Relaxed crystal structures

AlZr3N2 (P63/mmc), relaxed in PBEsol:
{"group": "P6_3/mmc", "cell": {"a": 3.207, "c": 19.664}, "sites": [["Al", "2b", 0, 0, 0.25], ["Zr", "2a", 0, 0, 0], ["Zr", "4f", "1/3", "2/3", 0.1327], ["N", "4f", "1/3", "2/3", 0.5669]]}

YZr4N4 (I4/m), relaxed in r2SCAN:
{"group": "I4/m", "cell": {"a": 7.426, "c": 4.574}, "sites": [["Y", "2a", 0, 0, 0], ["Zr", "8h", 0.1847, 0.3888, 0], ["N", "8h", 0.1014, 0.6922, 0]]}

YZr4N4 (C2/m), relaxed in r2SCAN:
{"group": "C2/m", "cell": {"a": 10.981, "b": 3.293, "c": 8.067, "beta": 120.33}, "sites": [["Y", "2a", 0, 0, 0], ["Zr", "4i", 0.2036, 0, 0.8023], ["Zr", "4i", 0.3943, 0, 0.6083], ["N", "4i", 0.2068, 0, 0.307], ["N", "4i", 0.3946, 0, 0.1037]]}

Sc3Zr2N4 (C2/m), relaxed in r2SCAN:
{"group": "C2/m", "cell": {"a": 10.682, "b": 3.228, "c": 7.879, "beta": 120.06}, "sites": [["Sc", "2a", 0, 0, 0], ["Sc", "4i", 0.2063, 0, 0.81], ["Zr", "4i", 0.3942, 0, 0.6097], ["N", "4i", 0.2, 0, 0.2962], ["N", "4i", 0.401, 0, 0.1025]]}

YZr4N5 (C2/m), relaxed in r2SCAN:
{"group": "C2/m", "cell": {"a": 10.889, "b": 3.277, "c": 8.035, "beta": 119.52}, "sites": [["Y", "2a", 0, 0, 0], ["Zr", "4i", 0.1992, 0, 0.7958], ["Zr", "4i", 0.4004, 0, 0.5979], ["N", "4i", 0.2033, 0, 0.3074], ["N", "4i", 0.3934, 0, 0.1035], ["N", "2c", 0, 0, 0.5]]}
